Relaxed point defects in Er4Zr3O12 (P-1)

Each is one defect in a periodic cell, named by the atoms that it adds and removes. Nearby atoms may have rearranged, and its site needn't be the most stable one. Unless it was free, the lattice is the bulk crystal's, which may come from another functional.

One interstitial O atom (Er32O97Zr24, charge -2), relaxed in r2SCAN:
153
Lattice="1.966 2.5769 -12.5574 3.0726 -11.1803 -6.2693 -11.5662 1.2884 -6.2788" pbc="T T T"
O -3.476 -6.633 -22.389
O -6.414 -5.402 -21.553
Er -5.35 -7.287 -21.247
Zr -2.39 -5.458 -20.929
O -1.53 -7.65 -20.731
O -4.126 -5.982 -19.902
Er -5.461 -4.077 -19.729
O -8.988 2.004 -19.557
O -7.854 -4.226 -19.546
O -5.554 -8.176 -19.163
O 0.73 -8.112 -19.222
O -6.601 -1.783 -19.212
O -1.474 -4.53 -19.107
Zr -2.397 -2.541 -18.984
Zr -8.517 -2.384 -18.847
O -4.351 -2.8 -18.299
Er -4.115 -6.954 -17.951
Er 2.143 -6.919 -17.989
Er -5.164 -0.655 -17.967
O -1.863 -6.902 -17.92
O -5.672 -5.212 -17.713
O 0.682 -5.233 -17.663
O -6.739 1.075 -17.711
Zr -1.245 -5.207 -16.9
O -8.262 -3.286 -16.902
O -2.074 -3.262 -16.889
O -9.31 2.943 -16.916
Zr -7.492 -5.258 -16.788
Zr -8.552 0.968 -16.781
Er 1.837 -3.709 -16.388
Er -5.467 2.585 -16.359
Er -4.439 -3.706 -16.335
O -3.346 -5.594 -16.153
O -4.4 0.667 -16.154
O -4.459 -8.021 -16.088
O 1.856 -7.992 -16.114
O 2.949 -5.585 -16.131
O 0.749 -1.761 -16.129
O -5.54 -1.729 -16.072
O -0.07 -4.247 -15.318
O -2.225 -0.43 -15.25
O -7.35 1.966 -15.263
O -7.442 -6.67 -15.23
O -1.152 -6.651 -15.212
O -6.334 -4.272 -15.25
O -8.485 -0.436 -15.222
Er -6.338 -8.542 -15.005
Er -0.052 -8.525 -15.033
Er -7.394 -2.32 -14.984
Er -1.15 -2.326 -15.032
Zr -3.214 -6.993 -14.626
Zr 3.069 -6.987 -14.595
Zr -4.321 -0.76 -14.601
Zr 1.943 -0.753 -14.637
O -2.491 -9.001 -14.519
O 3.803 -8.985 -14.483
O -3.569 -2.729 -14.466
O 2.709 -2.726 -14.493
O -5.077 -7.041 -13.684
O 1.224 -7.042 -13.687
O 0.129 -0.815 -13.693
O -6.143 -0.839 -13.641
Er -6.647 -5.363 -13.363
Er -0.376 -5.345 -13.448
Er -7.714 0.85 -13.394
Er -1.436 0.879 -13.428
O -8.926 -5.533 -13.249
O -2.63 -5.528 -13.24
O -9.982 0.685 -13.249
O -3.672 0.682 -13.238
O -0.236 -9.383 -12.962
O -1.297 -3.155 -12.956
O -6.538 -9.384 -12.95
O -7.582 -3.172 -12.916
Zr -2.206 -9.884 -12.572
Zr -4.331 2.584 -12.595
Zr -3.273 -3.671 -12.519
O 1.06 -4.153 -12.205
O -6.282 2.015 -12.186
O -0.002 2.055 -12.199
O -5.229 -4.181 -12.125
O -2.762 -8.027 -11.924
O 3.429 -8.028 -11.857
Er -5.065 -8.182 -11.754
O -3.895 -1.802 -11.844
O 2.389 -1.797 -11.84
Er 1.172 -8.182 -11.723
Er -6.142 -2 -11.684
Er 0.133 -1.964 -11.732
O -0.355 -6.478 -11.468
O -1.423 -0.261 -11.451
O -6.704 -6.511 -11.412
O -7.744 -0.29 -11.433
O -9.338 -4.535 -10.645
O -2.881 -4.532 -10.625
O -4.008 1.642 -10.622
O -10.317 1.664 -10.617
Zr -8.55 -6.533 -10.521
Zr -2.192 -6.519 -10.542
Zr -9.576 -0.311 -10.517
Zr -3.254 -0.303 -10.522
O -4.237 -6.864 -10.154
Er 0.865 -4.998 -10.131
Er -6.463 1.214 -10.118
Er -0.176 1.234 -10.123
O 1.961 -6.88 -9.889
Er -5.497 -5.076 -9.925
O -0.196 -3.044 -9.854
O -5.369 -0.655 -9.905
O 0.913 -0.646 -9.881
O 0.798 -9.267 -9.849
O -6.519 -3.062 -9.807
O -0.995 -5.563 -9.002
O -7.521 -5.499 -9.043
O -9.503 -1.693 -8.964
O -3.155 -1.664 -8.967
O -8.358 0.676 -9.008
O -2.033 0.701 -9.007
O -2.227 -7.885 -8.931
Er -1.126 -9.82 -8.725
Er -8.424 -3.561 -8.716
Er -2.111 -3.596 -8.723
Zr 2.021 -8.292 -8.345
O -4.431 -3.86 -8.259
Zr 0.98 -2.065 -8.347
Zr -5.288 -2.019 -8.334
O 2.765 -10.271 -8.227
O 1.752 -4.032 -8.228
O -5.294 -6.216 -7.971
O 0.185 -8.359 -7.416
O -7.127 -2.066 -7.393
O -0.854 -2.139 -7.406
Er -2.402 -0.406 -7.15
Er -1.343 -6.672 -7.103
Er -8.69 -0.396 -7.124
O -4.638 -0.585 -6.965
O -2.353 -4.537 -6.698
Zr 3.065 -11.177 -6.278
Zr 2.006 -4.943 -6.276
Zr 0.975 1.276 -6.279
O 0.03 -5.432 -5.909
O -7.264 0.821 -5.908
O -0.998 0.781 -5.898
O 2.404 -9.318 -5.608
O -4.887 -3.128 -5.601
O 1.354 -3.083 -5.587
Er -0.92 -3.283 -5.459
O -2.44 -1.556 -5.178
O -5.033 0.378 -4.359
Zr -4.287 -1.639 -4.272
Er -1.221 -0.057 -3.841
O -0.114 -1.934 -3.629
O -3.097 -0.595 -2.741

One interstitial O atom (Er16O49Zr12, charge +2), loosely relaxed in HSE06:
77
Lattice="7.3194 -6.2343 0.0047 7.2576 1.2885 -6.2786 10.5214 4.9459 6.2742" pbc="T T T"
Er 11.687 -3.202 -5.48
O 13.958 -3.097 -5.512
O 10.133 -1.489 -5.159
O 7.527 0.378 -4.336
Zr 8.294 -1.591 -4.246
Zr 14.572 -1.616 -4.192
Er 11.362 -0.021 -3.817
O 11.326 -4.372 -3.647
O 12.46 -1.921 -3.618
O 10.281 1.934 -3.549
O 8.362 -2.984 -2.688
O 9.482 -0.584 -2.719
O 15.784 -0.649 -2.717
O 14.573 -2.997 -2.607
O 13.612 3.194 -2.635
Er 9.402 -4.897 -2.452
Er 14.707 1.306 -2.451
Er 8.408 1.351 -2.447
Zr 12.467 -3.471 -2.263
O 5.954 0.854 -1.962
Zr 11.492 2.903 -2.044
O 12.251 0.924 -1.905
O 18.534 0.918 -1.936
O 10.709 -3.452 -1.214
O 9.669 2.833 -1.095
O 15.932 2.779 -1.113
Er 9.201 -1.713 -0.878
Er 15.504 -1.718 -0.823
Er 14.381 4.494 -0.789
O 6.917 -1.874 -0.739
O 19.443 -1.847 -0.733
O 13.063 -2.047 -0.635
O 14.477 0.378 -0.415
O 1.942 0.499 -0.373
O 8.195 0.526 -0.356
O 20.781 0.529 -0.364
Zr 6.301 -0.15 -0.089
Zr 18.834 0.013 -0.019
Zr 17.749 6.222 0.016
Zr 12.507 0.176 0.093
O 12.487 -2.76 0.441
O 10.607 -0.507 0.363
O 16.86 -0.51 0.377
O 23.123 -0.527 0.369
O 4.333 -0.381 0.417
O 12.935 -4.125 0.531
O 11.865 1.921 0.706
O 18.197 1.861 0.689
Er 10.604 -4.525 0.84
Er 15.946 1.653 0.824
Er 9.6 1.709 0.883
O 9.13 -2.827 1.109
O 14.324 3.351 1.135
O 15.35 -2.811 1.168
O 6.565 -0.927 1.903
O 19.064 -0.935 1.937
O 12.877 -0.805 1.968
Zr 12.517 3.365 2.12
Zr 13.657 -2.796 2.299
Er 15.603 4.826 2.402
Er 10.405 -1.347 2.452
Er 16.712 -1.333 2.457
O 16.724 2.985 2.611
O 11.538 -3.225 2.709
O 9.321 0.583 2.726
O 15.611 0.595 2.719
O 10.42 2.989 2.686
O 14.806 -1.862 3.65
O 13.715 4.356 3.553
O 12.594 1.968 3.653
Er 13.718 0.122 3.872
Zr 16.798 1.589 4.145
Zr 10.509 1.594 4.246
O 17.57 -0.351 4.345
O 15.002 1.596 5.143
Er 13.382 3.294 5.45
O 11.128 3.08 5.594

One interstitial O atom (Er16O49Zr12, charge +1, atomic moments summing to 0.9 μB), loosely relaxed in HSE06:
77
Lattice="7.3194 -6.2343 0.0047 7.2576 1.2885 -6.2786 10.5214 4.9459 6.2742" pbc="T T T"
O 13.965 -3.15 -5.507
Er 11.704 -3.261 -5.435
O 10.136 -1.546 -5.156
O 7.538 0.334 -4.324
Zr 14.579 -1.672 -4.186
Zr 8.31 -1.63 -4.221
Er 11.391 -0.07 -3.824
O 11.36 -4.381 -3.569
O 12.478 -1.971 -3.611
O 10.316 1.888 -3.55
O 8.364 -3.034 -2.691
O 15.769 -0.661 -2.704
O 9.512 -0.64 -2.72
O 14.615 -3.069 -2.628
O 13.61 3.206 -2.548
Er 9.435 -4.922 -2.428
Er 8.444 1.307 -2.444
Er 14.693 1.305 -2.437
Zr 12.505 -3.448 -2.12
Zr 11.505 2.875 -2.029
O 5.944 0.831 -1.886
O 12.265 0.903 -1.914
O 18.551 0.897 -1.938
O 10.67 -3.442 -1.178
O 9.665 2.801 -1.102
O 15.961 2.787 -1.105
Er 9.213 -1.747 -0.858
O 13.107 -1.75 -0.913
Er 15.467 -1.729 -0.829
Er 14.375 4.498 -0.793
O 6.965 -2.007 -0.675
O 19.427 -1.867 -0.69
O 8.229 0.426 -0.399
O 1.957 0.477 -0.352
O 14.496 0.462 -0.373
O 20.788 0.493 -0.359
Zr 6.313 -0.242 -0.078
Zr 18.826 -0.008 -0.002
Zr 17.771 6.189 0.022
Zr 12.517 0.11 0.078
O 12.723 -3.589 0.259
O 4.331 -0.486 0.374
O 10.593 -0.522 0.4
O 16.857 -0.517 0.373
O 23.133 -0.541 0.397
O 18.2 1.845 0.71
O 11.858 1.9 0.689
Er 15.947 1.668 0.84
Er 10.665 -4.542 0.854
Er 9.596 1.671 0.864
O 9.158 -2.876 1.141
O 15.375 -2.815 1.149
O 5.97 1.594 1.069
O 14.341 3.359 1.142
O 6.564 -0.998 1.923
O 12.863 -0.91 1.919
O 19.073 -0.942 1.95
Zr 12.518 3.341 2.092
Zr 13.627 -2.867 2.233
Er 16.69 -1.365 2.442
Er 15.61 4.832 2.44
Er 10.39 -1.379 2.46
O 11.531 -3.251 2.708
O 9.313 0.568 2.731
O 15.61 0.57 2.72
O 10.427 2.972 2.677
O 16.724 2.974 2.663
O 14.789 -1.899 3.617
O 12.608 1.924 3.616
O 13.713 4.319 3.56
Er 13.722 0.071 3.865
Zr 16.808 1.542 4.169
Zr 10.513 1.577 4.227
O 17.567 -0.401 4.354
O 15 1.533 5.155
Er 13.393 3.236 5.444
O 11.146 3.056 5.573

One interstitial O atom (Er16O49Zr12), loosely relaxed in HSE06:
77
Lattice="7.3194 -6.2343 0.0047 7.2576 1.2885 -6.2786 10.5214 4.9459 6.2742" pbc="T T T"
O 13.976 -3.133 -5.553
Er 11.709 -3.272 -5.428
O 10.118 -1.552 -5.162
O 7.551 0.332 -4.331
Zr 14.575 -1.669 -4.191
Zr 8.312 -1.635 -4.202
Er 11.404 -0.07 -3.839
O 12.467 -1.99 -3.672
O 11.354 -4.367 -3.552
O 10.307 1.883 -3.559
O 8.364 -3.042 -2.671
O 15.766 -0.652 -2.698
O 9.521 -0.647 -2.71
O 14.623 -3.072 -2.642
O 13.621 3.236 -2.5
Er 9.46 -4.924 -2.428
Er 8.451 1.313 -2.448
Er 14.679 1.312 -2.433
Zr 12.523 -3.363 -2.071
O 12.264 0.935 -1.954
Zr 11.501 2.88 -2.014
O 5.945 0.849 -1.897
O 18.542 0.906 -1.931
O 10.668 -3.436 -1.157
O 9.654 2.803 -1.11
O 15.976 2.803 -1.101
O 13.091 -1.68 -0.986
Er 9.206 -1.754 -0.845
Er 15.382 -1.716 -0.833
Er 14.375 4.518 -0.788
O 6.953 -1.977 -0.682
O 19.425 -1.873 -0.648
O 8.228 0.447 -0.396
O 1.971 0.476 -0.353
O 14.506 0.501 -0.355
O 20.78 0.487 -0.366
Zr 6.307 -0.195 -0.083
Zr 12.535 0 -0.003
Zr 18.81 -0.012 0.008
Zr 17.786 6.197 0.013
O 12.819 -3.682 0.323
O 4.325 -0.522 0.346
O 10.573 -0.521 0.404
O 16.841 -0.517 0.368
O 23.139 -0.522 0.409
O 18.195 1.839 0.735
O 11.877 1.878 0.662
Er 9.632 1.666 0.848
Er 15.94 1.685 0.845
Er 10.71 -4.538 0.859
O 9.164 -2.874 1.145
O 14.36 3.377 1.139
O 15.387 -2.833 1.154
O 5.863 1.458 1.243
O 6.564 -1.013 1.928
O 12.86 -0.929 1.926
O 19.071 -0.943 1.951
Zr 12.517 3.321 2.049
Zr 13.628 -2.893 2.218
Er 16.682 -1.366 2.43
Er 10.389 -1.375 2.462
Er 15.611 4.859 2.459
O 11.521 -3.24 2.728
O 9.307 0.576 2.728
O 15.611 0.577 2.719
O 10.432 2.974 2.654
O 16.722 2.986 2.683
O 14.801 -1.893 3.613
O 12.611 1.916 3.594
O 13.715 4.314 3.553
Er 13.714 0.055 3.85
Zr 16.803 1.543 4.182
Zr 10.51 1.584 4.208
O 17.566 -0.407 4.345
O 14.991 1.522 5.155
Er 13.394 3.224 5.429
O 11.148 3.064 5.549

One interstitial O atom (Er16O49Zr12, charge -1, atomic moments summing to 0.9 μB), relaxed in HSE06:
77
Lattice="7.3194 -6.2343 0.0047 7.2576 1.2885 -6.2786 10.5214 4.9459 6.2742" pbc="T T T"
O 13.926 -3.097 -5.59
Er 11.674 -3.264 -5.487
O 10.128 -1.54 -5.212
O 7.562 0.352 -4.419
Zr 8.306 -1.63 -4.273
Zr 14.563 -1.596 -4.267
Er 11.388 -0.046 -3.878
O 10.302 1.915 -3.658
O 11.396 -4.328 -3.601
O 12.487 -1.927 -3.623
O 9.509 -0.623 -2.77
O 15.689 -0.566 -2.798
O 8.376 -3.007 -2.712
O 14.699 -3.019 -2.735
O 13.548 3.281 -2.744
Er 9.494 -4.877 -2.531
Er 8.425 1.296 -2.477
Er 14.66 1.379 -2.493
Zr 11.431 2.988 -2.241
Zr 12.625 -3.331 -2.079
O 6.045 0.905 -2.014
O 12.24 0.962 -1.971
O 17.93 -1.299 -1.641
O 10.769 -3.386 -1.188
O 9.688 2.605 -1.172
O 15.961 2.866 -1.183
Er 9.176 -1.71 -0.868
Er 15.647 -1.716 -0.921
Er 14.42 4.54 -0.913
O 6.903 -1.9 -0.735
O 13.276 -1.878 -0.738
O 20.747 0.435 -0.451
O 1.963 0.515 -0.474
O 12.211 4.128 -0.488
O 8.257 0.411 -0.405
O 14.516 0.563 -0.449
Zr 6.287 -0.024 -0.059
Zr 12.581 -0.011 -0.064
Zr 18.745 -0.039 -0.126
O 4.306 -0.49 0.315
O 23.14 -0.488 0.311
O 10.62 -0.557 0.358
O 16.782 -0.4 0.479
O 5.72 1.855 0.543
Er 10.751 -4.541 0.723
O 18.211 1.844 0.658
Er 9.718 1.625 0.8
O 11.979 1.732 0.831
Er 15.941 1.712 0.804
O 15.477 -2.84 1.042
O 9.123 -2.85 1.08
O 14.399 3.435 1.07
Zr 13.632 -2.872 1.924
O 6.511 -0.906 1.881
O 12.893 -0.925 1.882
O 19.103 -0.881 1.879
Zr 12.554 3.373 1.965
O 11.563 -3.264 2.358
Er 16.664 -1.32 2.433
Er 15.641 4.902 2.379
Er 10.417 -1.385 2.503
O 10.458 3.034 2.58
O 16.742 3.023 2.624
O 9.321 0.596 2.683
O 15.583 0.655 2.702
O 14.79 -1.89 3.492
O 13.763 4.368 3.489
O 12.653 2.021 3.568
Er 13.69 0.083 3.777
Zr 10.531 1.672 4.132
Zr 16.792 1.609 4.167
O 17.542 -0.35 4.308
O 11.37 -0.184 4.267
O 14.972 1.538 5.127
Er 13.397 3.26 5.359
O 11.142 3.112 5.51
Zr 17.854 -1.267 6.241

One interstitial O atom (Er16O49Zr12, charge -2), loosely relaxed in HSE06:
77
Lattice="7.3194 -6.2343 0.0047 7.2576 1.2885 -6.2786 10.5214 4.9459 6.2742" pbc="T T T"
O 13.886 -3.094 -5.635
Er 11.638 -3.275 -5.502
O 10.128 -1.53 -5.224
O 7.575 0.339 -4.424
Zr 8.317 -1.665 -4.275
Zr 14.508 -1.572 -4.312
Er 11.389 0.007 -3.863
O 11.389 -4.331 -3.607
O 12.46 -1.917 -3.645
O 10.32 1.963 -3.624
O 14.686 -3.034 -2.796
O 9.515 -0.622 -2.767
O 15.533 -0.542 -2.832
O 8.389 -3.013 -2.688
O 13.521 3.322 -2.706
Er 9.489 -4.894 -2.536
Er 8.446 1.308 -2.481
Er 14.6 1.398 -2.468
Zr 11.408 3.142 -2.166
Zr 12.624 -3.32 -2.102
O 6.044 0.913 -2.011
O 12.248 0.964 -1.947
O 17.787 -1.27 -1.757
O 10.778 -3.389 -1.182
O 15.979 2.855 -1.181
O 9.676 2.612 -1.14
Er 15.663 -1.704 -0.959
Er 9.188 -1.708 -0.858
Er 14.436 4.519 -0.875
O 13.27 -1.876 -0.779
O 6.909 -1.915 -0.686
O 20.743 0.422 -0.481
O 1.958 0.526 -0.46
O 8.255 0.405 -0.413
O 14.525 0.572 -0.43
O 12.33 4.096 -0.347
Zr 18.737 -0.17 -0.212
Zr 6.277 -0.009 -0.061
Zr 12.578 -0.013 -0.067
O 4.29 -0.47 0.297
O 23.143 -0.491 0.336
O 10.623 -0.574 0.369
O 16.795 -0.433 0.47
O 5.736 1.852 0.568
Er 10.764 -4.525 0.745
O 18.241 1.802 0.676
Er 9.72 1.603 0.809
Er 15.983 1.693 0.807
O 11.966 1.702 0.853
O 15.48 -2.838 1.038
O 9.101 -2.858 1.093
O 14.49 3.4 1.121
Zr 13.654 -2.853 1.937
O 6.451 -0.87 1.867
O 12.977 -0.91 1.861
O 19.083 -0.89 1.893
Zr 12.576 3.391 1.873
O 11.585 -3.217 2.343
Er 16.683 -1.334 2.429
Er 15.658 4.891 2.392
Er 10.318 -1.427 2.578
O 10.463 3.019 2.563
O 9.291 0.591 2.697
O 15.623 0.648 2.714
O 16.774 3.021 2.665
O 14.816 -1.898 3.51
O 13.763 4.373 3.479
O 12.66 2.023 3.551
Er 13.695 0.09 3.758
Zr 10.55 1.662 4.107
O 11.385 -0.195 4.248
Zr 16.806 1.592 4.196
O 17.553 -0.366 4.312
O 14.971 1.544 5.123
Er 13.388 3.255 5.338
O 11.135 3.115 5.49
Zr 17.855 -1.272 6.247

One interstitial Zr atom (Er16O48Zr13, charge +4), loosely relaxed in r2SCAN:
77
Lattice="7.3194 -6.2343 0.0047 7.2576 1.2885 -6.2786 10.5214 4.9459 6.2742" pbc="T T T"
Er 11.571 -3.256 -5.509
O 10.077 -1.497 -5.171
Zr 14.294 -1.488 -4.736
O 7.497 0.287 -4.37
Zr 8.285 -1.666 -4.164
Er 11.291 -0.018 -3.877
O 12.483 -1.878 -3.801
O 10.097 1.947 -3.723
O 11.335 -4.301 -3.594
O 18.681 -1.875 -3.246
O 14.727 -3.045 -3.055
Zr 16.701 -2.456 -3.147
O 9.507 -0.605 -2.688
O 16.008 -0.628 -2.556
Er 9.43 -4.889 -2.492
O 8.359 -2.986 -2.541
Er 8.207 1.127 -2.49
O 13.601 3.188 -2.497
Er 14.795 1.326 -2.419
Zr 12.535 -3.288 -2.234
O 12.252 0.826 -1.981
O 5.998 1.008 -1.912
O 18.592 1.028 -1.927
Zr 11.788 2.793 -1.567
O 10.787 -3.364 -1.16
O 9.648 3.001 -1.234
O 16.008 2.807 -1.125
O 13.163 -1.83 -0.895
Er 9.236 -1.713 -0.844
Er 14.51 4.566 -0.788
Er 15.331 -1.532 -0.588
O 20.78 0.492 -0.45
O 6.991 -1.901 -0.422
O 19.618 -1.914 -0.359
O 1.965 0.485 -0.436
O 8.249 0.506 -0.411
O 14.484 0.529 -0.315
Zr 12.516 -0.06 -0.086
Zr 18.829 0.06 0.023
Zr 6.312 0.085 0.069
O 6.524 -4.298 0.337
O 4.342 -0.504 0.299
O 10.58 -0.485 0.391
O 16.861 -0.46 0.424
O 23.146 -0.471 0.433
O 11.833 1.925 0.399
Er 10.816 -4.675 0.58
Er 9.591 1.737 0.825
O 18.222 1.849 0.781
Er 15.961 1.728 0.91
O 5.665 1.853 0.876
O 15.361 -2.848 1.147
O 14.44 3.38 1.133
O 9.174 -2.974 1.215
O 12.832 -0.982 1.893
Zr 12.552 3.443 1.937
O 6.581 -0.806 1.96
O 19.073 -0.83 1.95
Zr 13.61 -2.925 2.22
Er 16.715 -1.323 2.481
Er 10.625 -1.101 2.471
O 10.469 3.009 2.523
Er 15.61 4.862 2.459
O 9.32 0.629 2.67
O 15.653 0.605 2.771
O 16.732 3.017 2.809
O 12.616 1.954 3.444
O 13.696 4.364 3.488
O 14.809 -1.91 3.581
Er 13.736 0.109 3.797
Zr 10.541 1.689 4.146
O 17.598 -0.436 4.309
Zr 16.797 1.525 4.319
O 14.907 1.588 5.122
Er 13.388 3.238 5.348
O 11.128 3.119 5.475
Zr 10.518 4.906 6.232

One interstitial Zr atom (Er16O48Zr13, charge +2), loosely relaxed in r2SCAN:
77
Lattice="7.3194 -6.2343 0.0047 7.2576 1.2885 -6.2786 10.5214 4.9459 6.2742" pbc="T T T"
Er 11.616 -3.254 -5.474
O 10.062 -1.53 -5.179
Zr 14.414 -1.578 -4.537
O 7.473 0.302 -4.354
Zr 8.271 -1.648 -4.193
Er 11.278 -0.051 -3.855
O 12.422 -1.905 -3.73
O 10.08 1.913 -3.725
O 11.345 -4.342 -3.598
Zr 16.681 -2.467 -3.151
O 14.629 -3.047 -2.804
O 9.468 -0.619 -2.698
O 8.352 -3.005 -2.602
O 15.999 -0.617 -2.562
O 13.629 3.192 -2.577
Er 9.442 -4.902 -2.486
Er 14.774 1.338 -2.45
Er 8.197 1.142 -2.407
Zr 12.545 -3.311 -2.189
O 12.2 0.848 -2.007
O 5.972 0.911 -1.913
O 18.584 0.99 -1.949
Zr 11.627 2.865 -1.789
O 10.754 -3.411 -1.183
O 9.491 2.871 -1.173
O 15.988 2.816 -1.124
O 13.088 -1.823 -0.82
Er 9.205 -1.743 -0.825
Er 14.426 4.541 -0.828
O 19.487 -1.831 -0.608
Er 15.279 -1.6 -0.637
O 6.963 -1.985 -0.454
O 8.231 0.425 -0.366
O 1.971 0.485 -0.431
O 14.481 0.529 -0.366
O 20.761 0.511 -0.397
Zr 12.501 0.033 -0.103
Zr 18.795 0.047 0.003
Zr 6.297 -0.03 0.077
O 4.317 -0.525 0.341
O 10.57 -0.428 0.341
O 16.822 -0.479 0.419
O 23.133 -0.519 0.374
O 11.835 1.987 0.434
Er 10.844 -4.628 0.623
O 6.608 -4.395 0.556
O 18.167 1.865 0.742
Er 9.594 1.745 0.8
O 5.718 1.82 0.798
Er 15.924 1.709 0.881
O 9.291 -2.872 1.144
O 14.377 3.379 1.107
O 15.368 -2.819 1.166
O 12.83 -0.906 1.89
O 19.076 -0.881 1.925
O 6.594 -0.853 1.982
Zr 12.521 3.383 1.981
Zr 13.573 -2.925 2.165
Er 10.606 -1.135 2.383
Er 15.6 4.865 2.432
Er 16.675 -1.332 2.474
O 10.444 3.004 2.581
O 9.327 0.62 2.673
O 11.483 -3.191 2.753
O 15.616 0.605 2.753
O 16.705 3.001 2.77
O 12.613 1.946 3.489
O 13.702 4.341 3.503
O 14.769 -1.893 3.58
Er 13.717 0.083 3.821
Zr 10.522 1.648 4.172
O 17.569 -0.411 4.326
Zr 16.796 1.556 4.279
O 14.937 1.568 5.145
Er 13.392 3.237 5.372
O 11.148 3.085 5.505
Zr 10.52 4.895 6.247

One interstitial Zr atom (Er16O48Zr13), loosely relaxed in r2SCAN:
77
Lattice="7.3194 -6.2343 0.0047 7.2576 1.2885 -6.2786 10.5214 4.9459 6.2742" pbc="T T T"
O 13.896 -3.113 -5.646
Er 11.646 -3.252 -5.451
O 10.073 -1.546 -5.185
Zr 14.43 -1.519 -4.454
O 7.521 0.321 -4.356
Zr 8.299 -1.64 -4.167
Er 11.341 -0.035 -3.844
O 12.412 -1.927 -3.697
O 11.34 -4.355 -3.592
O 10.275 1.855 -3.596
Zr 16.697 -2.475 -3.142
O 14.609 -3.008 -2.711
O 9.506 -0.668 -2.705
O 15.8 -0.57 -2.693
O 8.354 -3.027 -2.593
O 13.663 3.212 -2.591
Er 9.473 -4.901 -2.445
Er 8.312 1.202 -2.426
Er 14.733 1.319 -2.445
Zr 12.567 -3.31 -2.15
O 12.297 0.798 -1.971
O 5.98 0.89 -1.935
O 18.554 0.962 -1.932
Zr 11.645 2.805 -1.834
O 10.749 -3.432 -1.163
O 9.567 2.831 -1.15
O 16.002 2.829 -1.103
Er 9.205 -1.742 -0.803
Er 14.428 4.535 -0.836
O 13.071 -1.852 -0.74
Er 15.29 -1.647 -0.745
O 19.499 -1.837 -0.635
O 6.949 -1.983 -0.477
O 8.241 0.43 -0.369
O 1.974 0.494 -0.382
O 20.778 0.516 -0.395
O 14.504 0.536 -0.338
Zr 6.279 -0.009 0.014
Zr 12.538 0.005 -0.023
Zr 18.811 0.025 0.005
O 4.313 -0.54 0.327
O 16.843 -0.499 0.372
O 23.137 -0.521 0.385
O 10.577 -0.435 0.359
O 11.868 1.978 0.47
Er 10.846 -4.592 0.738
O 5.747 1.848 0.73
Er 9.611 1.737 0.794
O 18.192 1.844 0.779
Er 15.946 1.708 0.868
O 9.249 -2.836 1.141
O 14.39 3.382 1.116
O 15.388 -2.806 1.158
O 12.838 -0.895 1.926
O 19.098 -0.886 1.934
O 6.518 -0.802 1.961
Zr 12.53 3.375 1.989
Zr 13.569 -2.929 2.143
Er 16.663 -1.337 2.44
Er 10.505 -1.206 2.416
Er 15.615 4.876 2.442
O 10.462 3.022 2.584
O 11.527 -3.23 2.706
O 15.621 0.61 2.742
O 9.311 0.664 2.696
O 16.718 3.009 2.767
O 12.619 1.932 3.497
O 13.717 4.331 3.524
O 14.795 -1.883 3.587
Er 13.722 0.067 3.822
Zr 10.519 1.635 4.159
O 17.56 -0.408 4.335
Zr 16.809 1.565 4.277
O 14.949 1.558 5.149
Er 13.392 3.231 5.397
O 11.146 3.097 5.487
Zr 10.526 4.918 6.261

One interstitial Zr atom (Er16O48Zr13, charge -2, atomic moments summing to 1.6 μB), loosely relaxed in r2SCAN:
77
Lattice="7.3194 -6.2343 0.0047 7.2576 1.2885 -6.2786 10.5214 4.9459 6.2742" pbc="T T T"
Zr 7.275 1.287 -6.255
O 13.868 -3.117 -5.614
Er 11.617 -3.259 -5.454
O 10.084 -1.528 -5.19
Zr 14.425 -1.503 -4.424
O 7.511 0.281 -4.367
Zr 8.295 -1.697 -4.209
Er 11.322 0.018 -3.828
O 10.09 1.839 -3.761
O 12.397 -1.901 -3.673
O 11.365 -4.347 -3.589
Zr 16.704 -2.44 -3.126
O 15.602 -0.579 -2.774
O 14.618 -3.067 -2.742
O 9.506 -0.674 -2.697
O 8.358 -3.03 -2.596
O 13.664 3.261 -2.611
Er 9.469 -4.904 -2.493
Er 8.316 1.157 -2.412
Er 14.673 1.353 -2.441
Zr 12.599 -3.301 -2.14
O 12.233 0.912 -1.954
O 6.006 0.877 -1.948
O 18.572 1.121 -1.945
Zr 11.626 3.188 -1.847
O 10.767 -3.41 -1.181
O 9.579 2.65 -1.187
O 15.983 2.843 -1.114
Er 9.198 -1.759 -0.791
O 13.144 -1.844 -0.769
Er 14.45 4.556 -0.836
Er 15.401 -1.608 -0.722
O 6.932 -1.995 -0.464
O 8.249 0.366 -0.358
O 1.964 0.495 -0.443
O 14.502 0.541 -0.353
O 20.758 0.475 -0.403
Zr 18.764 -0.136 -0.196
O 12.327 4.168 -0.169
Zr 12.506 0.034 -0.091
Zr 6.278 -0.007 0.024
O 4.305 -0.521 0.297
O 10.595 -0.532 0.386
O 23.14 -0.499 0.386
O 16.802 -0.45 0.453
Er 10.843 -4.6 0.67
O 5.775 1.847 0.671
O 11.876 1.812 0.716
O 18.2 1.828 0.74
Er 9.633 1.689 0.813
Er 15.971 1.701 0.868
O 9.197 -2.892 1.106
O 15.423 -2.819 1.142
O 14.484 3.382 1.16
O 12.848 -0.89 1.93
Zr 12.55 3.419 1.929
O 19.048 -0.87 1.99
O 6.442 -0.776 1.959
Zr 13.586 -2.879 2.147
O 11.506 -3.349 2.429
Er 15.638 4.87 2.437
Er 16.708 -1.31 2.464
Er 10.599 -1.229 2.533
O 10.453 3.032 2.576
O 9.301 0.615 2.698
O 15.616 0.639 2.763
O 16.743 3.011 2.788
O 12.642 1.982 3.544
O 13.752 4.36 3.52
O 14.893 -1.866 3.588
Er 13.694 0.054 3.819
Zr 10.509 1.701 4.147
Zr 16.796 1.569 4.289
O 17.543 -0.383 4.372
O 14.943 1.553 5.168
Er 13.376 3.232 5.363
O 11.13 3.123 5.508
